Relaxed structures from a DFT study of cyclo[CH2CH2CH2CH2CH] adsorbed on Si/Ti-terminated Ti5Si3(0001)

They can include metastable forms and reference structures, such as a clean host or a free molecule. Learned potentials proposed many of the starting structures, and made any amorphous part.

A slab (C5H9Si36Ti54, net moment 0.7 μB), relaxed in rev-vdW-DF2 with the first 48 atoms held:
104
Lattice="12.894 0 0 -6.447 11.1665 0 0 0 25" pbc="T T F"
Si 6.447 0.807 6
Si 2.525 1.458 6
Si 10.369 1.458 6
Ti 0 1.858 6
Ti 4.838 2.793 6
Ti 8.056 2.793 6
Si 0 4.529 6
Si 3.922 5.18 6
Si 8.972 5.18 6
Ti 6.447 5.58 6
Ti -1.609 6.515 6
Ti 1.609 6.515 6
Si 6.447 8.251 6
Si -2.525 8.902 6
Si 2.525 8.902 6
Ti 0 9.303 6
Ti -4.838 10.237 6
Ti 4.838 10.237 6
Ti 4.298 0 7.276
Ti 8.596 0 7.276
Ti -2.149 3.722 7.276
Ti 2.149 3.722 7.276
Ti -4.298 7.444 7.276
Ti 4.298 7.444 7.276
Ti 1.609 0.929 8.552
Ti 11.285 0.929 8.552
Ti 6.447 1.864 8.552
Si 3.922 2.264 8.552
Si 8.972 2.264 8.552
Si 0 2.915 8.552
Ti 4.838 4.651 8.552
Ti 8.056 4.651 8.552
Ti 0 5.586 8.552
Si -2.525 5.987 8.552
Si 2.525 5.987 8.552
Si 6.447 6.637 8.552
Ti -1.609 8.373 8.552
Ti 1.609 8.373 8.552
Ti 6.447 9.308 8.552
Si -3.922 9.709 8.552
Si 3.922 9.709 8.552
Si 0 10.36 8.552
Ti 4.298 0 9.829
Ti 8.596 0 9.829
Ti -2.149 3.722 9.829
Ti 2.149 3.722 9.829
Ti -4.298 7.444 9.829
Ti 4.298 7.444 9.829
Ti 4.874 2.819 11.034
Ti 8.021 2.811 11.041
Ti 6.443 5.546 11.032
Si 6.447 0.776 11.136
Si 2.572 1.485 11.123
Si 10.329 1.48 11.118
Ti 0.004 1.83 11.083
Si 0.002 4.502 11.082
Si 3.892 5.199 11.105
Si 8.996 5.195 11.13
Ti -1.581 6.53 11.082
Ti 1.581 6.532 11.085
Si 6.446 8.203 11.12
Si -2.548 8.915 11.082
Si 2.55 8.914 11.082
Ti 0.002 9.269 11.084
Ti 4.863 10.249 11.082
Ti -4.863 10.254 11.088
Ti -2.113 3.748 12.535
Ti 2.127 3.759 12.539
Ti 4.257 7.446 12.54
Ti -4.257 7.456 12.533
Ti -2.134 11.122 12.535
Ti 2.144 11.121 12.537
Ti 1.603 0.919 13.477
Ti 11.321 0.908 13.457
Si 3.905 2.248 13.525
Si 9.015 2.241 13.549
Ti 4.921 4.605 13.475
Ti 7.955 4.569 13.52
Ti 0.001 5.573 13.47
Si 6.452 6.663 13.541
Ti -1.617 8.374 13.467
Ti 1.625 8.376 13.47
Ti 6.452 9.323 13.474
Ti 6.482 1.959 13.55
Si 0.008 2.877 13.702
Si -2.506 5.993 13.683
Si 2.509 5.996 13.705
Si -3.95 9.725 13.705
Si 3.96 9.722 13.701
Si 0.004 10.33 13.689
C 6.463 3.714 15.191
H 5.503 4.268 15.427
H 8.413 5.003 15.405
H 6.791 1.463 15.476
C 6.315 2.37 15.973
C 7.582 4.48 15.975
H 5.262 2.109 16.141
H 9.039 2.931 16.404
H 7.125 5.319 16.522
C 8.239 3.474 16.931
C 7.097 2.53 17.29
H 7.434 1.568 17.703
H 8.688 3.968 17.805
H 6.432 3 18.033

A slab (C5H9Si36Ti54, net moment 0.7 μB), relaxed in rev-vdW-DF2 with the first 48 atoms held:
104
Lattice="12.894 0 0 -6.447 11.1665 0 0 0 25" pbc="T T F"
Si 6.447 0.807 6
Si 2.525 1.458 6
Si 10.369 1.458 6
Ti 0 1.858 6
Ti 4.838 2.793 6
Ti 8.056 2.793 6
Si 0 4.529 6
Si 3.922 5.18 6
Si 8.972 5.18 6
Ti 6.447 5.58 6
Ti -1.609 6.515 6
Ti 1.609 6.515 6
Si 6.447 8.251 6
Si -2.525 8.902 6
Si 2.525 8.902 6
Ti 0 9.303 6
Ti -4.838 10.237 6
Ti 4.838 10.237 6
Ti 4.298 0 7.276
Ti 8.596 0 7.276
Ti -2.149 3.722 7.276
Ti 2.149 3.722 7.276
Ti -4.298 7.444 7.276
Ti 4.298 7.444 7.276
Ti 1.609 0.929 8.552
Ti 11.285 0.929 8.552
Ti 6.447 1.864 8.552
Si 3.922 2.264 8.552
Si 8.972 2.264 8.552
Si 0 2.915 8.552
Ti 4.838 4.651 8.552
Ti 8.056 4.651 8.552
Ti 0 5.586 8.552
Si -2.525 5.987 8.552
Si 2.525 5.987 8.552
Si 6.447 6.637 8.552
Ti -1.609 8.373 8.552
Ti 1.609 8.373 8.552
Ti 6.447 9.308 8.552
Si -3.922 9.709 8.552
Si 3.922 9.709 8.552
Si 0 10.36 8.552
Ti 4.298 0 9.829
Ti 8.596 0 9.829
Ti -2.149 3.722 9.829
Ti 2.149 3.722 9.829
Ti -4.298 7.444 9.829
Ti 4.298 7.444 9.829
Ti 4.865 2.814 11.032
Ti 8.024 2.814 11.04
Ti 6.443 5.536 11.034
Si 6.447 0.778 11.13
Si 2.566 1.482 11.12
Si 10.329 1.481 11.118
Ti 0.002 1.83 11.082
Si 0.003 4.501 11.082
Si 3.891 5.197 11.106
Si 8.999 5.195 11.136
Ti -1.579 6.53 11.084
Ti 1.581 6.532 11.085
Si 6.447 8.197 11.123
Si -2.548 8.916 11.083
Si 2.549 8.914 11.082
Ti 0.001 9.271 11.082
Ti 4.865 10.248 11.083
Ti -4.865 10.251 11.088
Ti -2.111 3.75 12.536
Ti 2.127 3.756 12.54
Ti 4.255 7.446 12.539
Ti -4.252 7.454 12.535
Ti -2.138 11.126 12.533
Ti 2.145 11.122 12.534
Ti 1.6 0.917 13.474
Ti 11.322 0.908 13.457
Ti 6.469 1.993 13.52
Si 3.903 2.248 13.543
Si 9.015 2.239 13.547
Ti 4.919 4.602 13.477
Ti 7.991 4.573 13.549
Ti 0.006 5.572 13.47
Si 6.453 6.66 13.526
Ti -1.613 8.379 13.467
Ti 1.62 8.379 13.47
Ti 6.453 9.319 13.477
Si 0.008 2.876 13.702
Si -2.497 5.999 13.688
Si 2.51 5.996 13.704
Si -3.95 9.725 13.705
Si 3.96 9.722 13.702
Si 0.004 10.34 13.683
C 6.468 3.712 15.192
H 6.33 1.378 15.405
H 5.505 4.263 15.429
H 8.577 4.57 15.471
C 6.37 2.359 15.975
C 7.556 4.516 15.973
H 7.249 5.554 16.148
H 8.444 1.875 16.39
H 5.418 2.333 16.528
C 7.576 2.293 16.924
C 7.823 3.754 17.285
H 8.828 3.944 17.689
H 7.38 1.655 17.797
H 7.09 4.09 18.036

A slab (C5H9Si36Ti54, net moment 0.8 μB), relaxed in rev-vdW-DF2 with the first 48 atoms held:
104
Lattice="12.894 0 0 -6.447 11.1665 0 0 0 25" pbc="T T F"
Si 6.447 0.807 6
Si 2.525 1.458 6
Si 10.369 1.458 6
Ti 0 1.858 6
Ti 4.838 2.793 6
Ti 8.056 2.793 6
Si 0 4.529 6
Si 3.922 5.18 6
Si 8.972 5.18 6
Ti 6.447 5.58 6
Ti -1.609 6.515 6
Ti 1.609 6.515 6
Si 6.447 8.251 6
Si -2.525 8.902 6
Si 2.525 8.902 6
Ti 0 9.303 6
Ti -4.838 10.237 6
Ti 4.838 10.237 6
Ti 4.298 0 7.276
Ti 8.596 0 7.276
Ti -2.149 3.722 7.276
Ti 2.149 3.722 7.276
Ti -4.298 7.444 7.276
Ti 4.298 7.444 7.276
Ti 1.609 0.929 8.552
Ti 11.285 0.929 8.552
Ti 6.447 1.864 8.552
Si 3.922 2.264 8.552
Si 8.972 2.264 8.552
Si 0 2.915 8.552
Ti 4.838 4.651 8.552
Ti 8.056 4.651 8.552
Ti 0 5.586 8.552
Si -2.525 5.987 8.552
Si 2.525 5.987 8.552
Si 6.447 6.637 8.552
Ti -1.609 8.373 8.552
Ti 1.609 8.373 8.552
Ti 6.447 9.308 8.552
Si -3.922 9.709 8.552
Si 3.922 9.709 8.552
Si 0 10.36 8.552
Ti 4.298 0 9.829
Ti 8.596 0 9.829
Ti -2.149 3.722 9.829
Ti 2.149 3.722 9.829
Ti -4.298 7.444 9.829
Ti 4.298 7.444 9.829
Ti 8.02 2.815 11.023
Ti 6.439 5.537 11.038
Si 2.562 1.479 11.104
Si 10.322 1.484 11.146
Ti 0.001 1.831 11.079
Ti 4.862 2.816 11.051
Si 0.009 4.507 11.073
Si 3.888 5.199 11.071
Ti -1.582 6.532 11.092
Ti 1.579 6.532 11.078
Si 6.447 8.198 11.114
Si -2.55 8.918 11.08
Si 2.545 8.906 11.068
Ti -0.002 9.269 11.084
Ti 4.862 10.245 11.078
Ti -4.87 10.252 11.105
Si 6.443 0.775 11.153
Si 8.997 5.199 11.159
Ti 2.144 3.744 12.535
Ti -2.072 3.775 12.53
Ti 4.259 7.444 12.529
Ti -4.257 7.478 12.543
Ti -2.161 11.131 12.543
Ti 2.143 11.074 12.527
Ti 11.377 0.875 13.45
Si 9.125 2.174 13.367
Ti 4.83 4.66 13.429
Ti 1.64 0.944 13.484
Ti -0.008 5.567 13.469
Si 6.457 6.623 13.521
Ti -1.628 8.387 13.471
Ti 1.613 8.384 13.461
Ti 6.45 9.293 13.481
Ti 6.534 1.998 13.589
Si 3.966 2.277 13.586
Ti 7.992 4.528 13.613
Si 0.025 2.872 13.709
Si -2.514 6.001 13.703
Si 2.484 6.007 13.693
Si -3.965 9.738 13.735
Si 3.969 9.71 13.714
Si -0.009 10.34 13.682
H 5.757 1.634 15.371
C 7.517 3.119 15.459
H 7.538 5.404 15.501
H 8.524 2.751 15.703
H 5.179 4.776 15.711
C 6.475 2.175 16.081
C 7.308 4.487 16.124
H 6.952 1.344 16.622
C 5.841 4.494 16.561
H 4.52 2.768 16.939
C 5.582 3.048 16.996
H 7.981 4.594 16.993
H 5.625 5.236 17.342
H 5.908 2.915 18.04
